Relaxed structures from a DFT study of Al in place of Ga at the 180° domain wall on (10-10) in wurtzite GaN

They can include metastable forms and reference structures, such as a clean host or a free molecule. Learned potentials proposed many of the starting structures, and made any amorphous part.

The defect with the wall at one place (AlGa107N108), relaxed in r2SCAN+rVV10:
216
Lattice="10.3488 0 0 0 9.5308 0 0.0003 1.5883 24.8542" pbc="T T T"
N 2.858 2.295 0.972
Ga 4.838 2.295 0.981
N 8.033 2.295 0.973
Ga 10.012 2.295 0.982
N 2.858 5.472 0.972
Ga 4.838 5.472 0.982
N 8.033 5.472 0.973
Ga 10.012 5.471 0.982
N 2.858 8.649 0.972
Ga 4.838 8.649 0.981
N 8.033 8.649 0.972
Ga 10.013 8.649 0.982
N 0.291 0.706 1.87
Ga 2.232 0.706 1.853
N 5.465 0.706 1.868
Ga 7.406 0.706 1.853
N 0.29 3.883 1.871
Ga 2.232 3.883 1.853
N 5.465 3.883 1.869
Ga 7.407 3.883 1.854
N 0.291 7.06 1.869
Ga 2.232 7.06 1.853
N 5.465 7.06 1.868
Ga 7.406 7.06 1.853
N 2.868 0.706 3.697
Ga 4.814 0.706 3.706
N 8.042 0.706 3.697
Ga 9.988 0.706 3.707
N 2.868 3.883 3.698
Ga 4.814 3.883 3.706
N 8.042 3.883 3.698
Ga 9.989 3.883 3.709
N 2.868 7.06 3.697
Ga 4.814 7.06 3.706
N 8.042 7.06 3.697
Ga 9.988 7.06 3.707
N 0.282 2.294 4.619
Ga 2.232 2.295 4.613
N 5.456 2.295 4.616
Ga 7.407 2.295 4.613
N 0.282 5.473 4.619
Ga 2.232 5.472 4.613
N 5.456 5.472 4.616
Ga 7.407 5.472 4.613
N 0.282 8.649 4.618
Ga 2.232 8.649 4.612
N 5.456 8.649 4.616
Ga 7.407 8.649 4.613
N 2.869 8.649 6.449
N 8.043 8.649 6.45
N 2.868 2.294 6.45
Ga 4.818 2.294 6.452
N 8.043 2.294 6.45
Ga 9.993 2.293 6.456
N 2.868 5.472 6.45
Ga 4.818 5.472 6.452
N 8.043 5.472 6.45
Ga 9.992 5.473 6.456
Ga 4.818 8.649 6.451
Ga 9.992 8.649 6.454
N 0.281 0.703 7.375
Ga 2.231 0.705 7.366
N 5.455 0.706 7.368
Ga 7.405 0.706 7.367
N 0.281 3.883 7.369
Ga 2.231 3.883 7.365
N 5.456 3.883 7.367
Ga 7.406 3.883 7.365
N 0.281 7.063 7.375
Ga 2.231 7.061 7.366
N 5.455 7.061 7.368
Ga 7.405 7.061 7.367
N 2.868 0.703 9.203
Ga 4.821 0.704 9.206
N 8.045 0.706 9.202
Ga 9.996 0.701 9.214
N 2.871 3.883 9.2
Ga 4.821 3.883 9.204
N 8.044 3.883 9.201
Ga 9.994 3.883 9.206
N 2.868 7.063 9.203
Ga 4.821 7.062 9.206
N 8.045 7.06 9.202
Ga 9.995 7.066 9.214
N 0.283 2.295 10.12
Ga 2.228 2.295 10.109
N 5.456 2.294 10.118
Ga 7.402 2.295 10.111
N 0.283 5.472 10.12
Ga 2.228 5.472 10.109
N 5.456 5.472 10.118
Ga 7.402 5.472 10.111
Ga 2.218 8.649 10.114
N 5.464 8.649 10.121
Ga 7.411 8.649 10.118
N 0.266 8.649 10.165
N 2.877 2.292 11.947
N 8.056 2.295 11.947
N 2.877 5.475 11.947
N 8.056 5.471 11.948
N 2.884 8.649 11.946
N 8.106 8.649 11.947
Ga 4.821 2.292 11.962
Ga 9.997 2.287 11.964
Ga 4.821 5.474 11.962
Ga 9.997 5.479 11.964
Ga 4.822 8.649 11.961
Al 9.997 8.649 11.962
N 0.273 3.883 12.839
Ga 2.253 3.883 12.832
N 5.445 3.883 12.84
Ga 7.426 3.883 12.832
N 0.256 7.098 12.822
Ga 2.243 7.064 12.828
N 5.457 7.063 12.837
Ga 7.439 7.067 12.83
N 0.256 10.199 12.822
Ga 2.243 10.233 12.828
N 5.457 10.235 12.838
Ga 7.439 10.23 12.83
Ga 0.34 3.883 14.782
N 2.319 3.883 14.774
Ga 5.512 3.883 14.783
N 7.491 3.883 14.774
Ga 0.333 7.064 14.771
N 2.312 7.06 14.768
Ga 5.517 7.061 14.78
N 7.495 7.062 14.774
Ga 0.333 10.233 14.771
N 2.312 10.237 14.768
Ga 5.517 10.236 14.78
N 7.495 10.236 14.774
Ga 2.942 8.649 15.649
Ga 2.944 2.293 15.651
N 4.885 2.293 15.667
Ga 8.119 2.295 15.653
N 10.06 2.292 15.663
Ga 2.944 5.474 15.651
N 4.885 5.474 15.667
Ga 8.119 5.472 15.653
N 10.06 5.474 15.663
N 4.884 8.649 15.666
Ga 8.12 8.649 15.657
N 10.06 8.649 15.669
Ga 0.362 2.293 17.503
N 2.308 2.294 17.495
Ga 5.537 2.294 17.505
N 7.483 2.294 17.497
Ga 0.362 5.473 17.503
N 2.308 5.472 17.495
Ga 5.536 5.472 17.505
N 7.483 5.472 17.497
Ga 0.363 8.649 17.505
N 2.309 8.649 17.495
Ga 5.535 8.649 17.505
N 7.482 8.649 17.499
Ga 2.944 3.883 18.409
N 4.895 3.883 18.414
Ga 8.119 3.883 18.411
N 10.07 3.883 18.412
Ga 2.945 7.06 18.41
N 4.895 7.06 18.416
Ga 8.119 7.06 18.412
N 10.069 7.06 18.415
Ga 2.945 10.237 18.41
N 4.895 10.237 18.416
Ga 8.119 10.237 18.412
N 10.069 10.237 18.415
N 2.308 3.883 20.247
N 7.482 3.883 20.249
N 2.308 7.06 20.248
N 7.482 7.06 20.25
N 2.308 10.237 20.248
N 7.482 10.237 20.25
Ga 0.358 3.883 20.251
Ga 5.532 3.883 20.253
Ga 0.358 7.06 20.253
Ga 5.532 7.06 20.253
Ga 0.358 10.237 20.253
Ga 5.532 10.237 20.253
Ga 2.95 2.295 21.158
N 4.896 2.295 21.168
Ga 8.124 2.295 21.159
N 10.071 2.295 21.167
Ga 2.95 5.472 21.158
N 4.896 5.471 21.168
Ga 8.124 5.471 21.159
N 10.071 5.471 21.167
Ga 2.95 8.649 21.159
N 4.896 8.649 21.168
Ga 8.124 8.649 21.159
N 10.071 8.649 21.168
Ga 0.358 2.295 23.012
N 2.299 2.295 22.996
Ga 5.532 2.295 23.012
N 7.474 2.295 22.997
Ga 0.358 5.471 23.012
N 2.299 5.472 22.996
Ga 5.532 5.472 23.012
N 7.474 5.471 22.997
Ga 0.358 8.649 23.012
N 2.299 8.649 22.996
Ga 5.533 8.649 23.012
N 7.474 8.649 22.997
Ga 2.926 3.883 23.883
N 4.906 3.883 23.893
Ga 8.101 3.883 23.884
N 10.081 3.883 23.894
Ga 2.926 7.06 23.883
N 4.906 7.06 23.893
Ga 8.101 7.06 23.884
N 10.081 7.06 23.893
Ga 2.926 10.237 23.883
N 4.906 10.237 23.893
Ga 8.101 10.237 23.884
N 10.081 10.237 23.893

The defect with the wall at one place (AlGa107N108), relaxed in r2SCAN+rVV10:
216
Lattice="10.3488 0 0 0 9.5308 0 0.0003 1.5883 24.8542" pbc="T T T"
N 2.858 2.295 0.973
Ga 4.837 2.295 0.982
N 8.032 2.295 0.973
Ga 10.012 2.295 0.982
N 2.858 5.472 0.972
Ga 4.837 5.472 0.982
N 8.032 5.472 0.973
Ga 10.012 5.472 0.982
N 2.857 8.649 0.972
Ga 4.837 8.649 0.982
N 8.032 8.649 0.972
Ga 10.011 8.649 0.982
N 0.29 0.706 1.869
Ga 2.231 0.707 1.853
N 5.465 0.707 1.868
Ga 7.406 0.706 1.853
N 0.29 3.884 1.87
Ga 2.232 3.883 1.853
N 5.465 3.883 1.869
Ga 7.406 3.883 1.853
N 0.29 7.06 1.869
Ga 2.232 7.06 1.853
N 5.465 7.06 1.868
Ga 7.406 7.06 1.853
N 2.868 0.706 3.697
Ga 4.814 0.706 3.706
N 8.042 0.706 3.697
Ga 9.988 0.706 3.707
N 2.868 3.883 3.698
Ga 4.814 3.883 3.706
N 8.043 3.883 3.698
Ga 9.989 3.883 3.708
N 2.868 7.06 3.697
Ga 4.814 7.06 3.706
N 8.043 7.06 3.697
Ga 9.988 7.06 3.707
N 0.282 2.294 4.618
Ga 2.233 2.295 4.613
N 5.457 2.295 4.616
Ga 7.407 2.295 4.613
N 0.282 5.473 4.618
Ga 2.232 5.472 4.613
N 5.457 5.472 4.616
Ga 7.407 5.472 4.613
N 0.282 8.649 4.617
Ga 2.233 8.649 4.613
N 5.457 8.649 4.615
Ga 7.407 8.649 4.613
N 2.869 2.294 6.45
N 8.044 2.294 6.45
N 2.869 5.472 6.45
N 8.044 5.472 6.449
N 2.87 8.649 6.449
N 8.043 8.648 6.449
Ga 4.819 2.294 6.452
Ga 9.993 2.293 6.455
Ga 4.819 5.472 6.451
Ga 9.993 5.473 6.455
Ga 4.819 8.649 6.451
Ga 9.993 8.648 6.453
N 0.283 0.703 7.374
Ga 2.232 0.705 7.367
N 5.457 0.706 7.368
Ga 7.407 0.706 7.367
N 0.283 3.883 7.368
Ga 2.232 3.883 7.366
N 5.457 3.883 7.366
Ga 7.407 3.883 7.365
N 0.283 7.063 7.374
Ga 2.232 7.061 7.367
N 5.457 7.06 7.368
Ga 7.407 7.061 7.367
N 2.869 0.703 9.203
Ga 4.821 0.704 9.203
N 8.046 0.706 9.201
Ga 9.995 0.701 9.211
N 2.871 3.883 9.201
Ga 4.82 3.883 9.201
N 8.044 3.883 9.2
Ga 9.994 3.883 9.203
N 2.869 7.063 9.202
Ga 4.821 7.063 9.203
N 8.046 7.06 9.201
Ga 9.995 7.065 9.211
N 0.284 2.295 10.118
Ga 2.232 2.295 10.116
N 5.457 2.294 10.117
Ga 7.407 2.294 10.116
N 0.284 5.471 10.118
Ga 2.232 5.472 10.116
N 5.456 5.472 10.118
Ga 7.406 5.472 10.115
Ga 2.224 8.649 10.12
N 5.466 8.649 10.121
Ga 7.416 8.648 10.124
N 0.268 8.648 10.163
N 2.869 2.292 11.952
Ga 4.822 2.292 11.954
N 8.046 2.294 11.951
Ga 9.997 2.288 11.954
N 2.868 5.475 11.952
Ga 4.821 5.474 11.954
N 8.046 5.471 11.95
Ga 9.997 5.478 11.954
N 2.874 8.649 11.951
Ga 4.822 8.649 11.953
N 8.098 8.648 11.951
Al 9.999 8.649 11.953
N 0.265 7.097 12.845
N 0.266 10.199 12.844
N 0.282 3.882 12.866
Ga 2.229 3.883 12.86
N 5.456 3.883 12.867
Ga 7.403 3.883 12.859
Ga 2.219 7.064 12.857
N 5.464 7.063 12.866
Ga 7.412 7.066 12.856
Ga 2.219 10.233 12.857
N 5.464 10.234 12.866
Ga 7.412 10.23 12.856
N 2.881 3.883 14.696
Ga 4.821 3.883 14.711
N 8.053 3.883 14.697
Ga 9.994 3.883 14.71
N 2.877 7.061 14.692
Ga 4.821 7.061 14.709
N 8.054 7.061 14.697
Ga 9.995 7.064 14.702
N 2.878 10.237 14.692
Ga 4.821 10.236 14.708
N 8.054 10.236 14.697
Ga 9.996 10.233 14.702
N 0.273 2.291 15.584
Ga 2.253 2.294 15.58
N 5.446 2.294 15.591
Ga 7.426 2.294 15.582
N 0.273 5.475 15.585
Ga 2.253 5.472 15.58
N 5.446 5.473 15.591
Ga 7.426 5.472 15.581
N 0.274 8.649 15.59
Ga 2.252 8.649 15.582
N 5.445 8.649 15.592
Ga 7.426 8.649 15.583
Ga 0.338 2.293 17.53
N 2.318 2.294 17.523
Ga 5.512 2.295 17.534
N 7.492 2.294 17.525
Ga 0.338 5.473 17.531
N 2.317 5.472 17.523
Ga 5.512 5.472 17.534
N 7.492 5.472 17.525
Ga 0.338 8.649 17.533
N 2.318 8.649 17.524
Ga 5.512 8.649 17.535
N 7.491 8.649 17.526
Ga 2.944 3.883 18.402
N 4.885 3.883 18.42
Ga 8.119 3.883 18.403
N 10.06 3.883 18.416
Ga 2.944 7.06 18.404
N 4.885 7.06 18.421
Ga 8.119 7.06 18.404
N 10.06 7.06 18.42
Ga 2.945 10.237 18.404
N 4.885 10.237 18.421
Ga 8.119 10.237 18.404
N 10.06 10.237 18.419
N 2.307 3.883 20.248
N 7.482 3.883 20.249
N 2.307 7.06 20.249
N 7.482 7.06 20.25
N 2.307 10.237 20.249
N 7.482 10.237 20.25
Ga 0.36 3.883 20.258
Ga 5.535 3.883 20.26
Ga 0.36 7.06 20.26
Ga 5.535 7.06 20.261
Ga 0.36 10.237 20.259
Ga 5.535 10.237 20.261
Ga 2.947 2.295 21.157
N 4.895 2.295 21.169
Ga 8.122 2.295 21.157
N 10.069 2.295 21.168
Ga 2.947 5.472 21.157
N 4.894 5.472 21.169
Ga 8.122 5.471 21.157
N 10.069 5.471 21.168
Ga 2.948 8.649 21.157
N 4.895 8.649 21.169
Ga 8.122 8.649 21.157
N 10.069 8.649 21.168
Ga 0.357 2.295 23.013
N 2.298 2.295 22.997
Ga 5.532 2.295 23.014
N 7.472 2.295 22.997
Ga 0.357 5.471 23.013
N 2.298 5.472 22.997
Ga 5.531 5.472 23.014
N 7.472 5.472 22.997
Ga 0.357 8.649 23.014
N 2.298 8.649 22.997
Ga 5.532 8.649 23.014
N 7.473 8.649 22.997
Ga 2.924 3.883 23.884
N 4.904 3.883 23.893
Ga 8.099 3.883 23.884
N 10.079 3.883 23.893
Ga 2.925 7.06 23.883
N 4.905 7.06 23.893
Ga 8.099 7.06 23.884
N 10.079 7.06 23.893
Ga 2.925 10.238 23.883
N 4.905 10.237 23.893
Ga 8.099 10.237 23.883
N 10.079 10.237 23.893
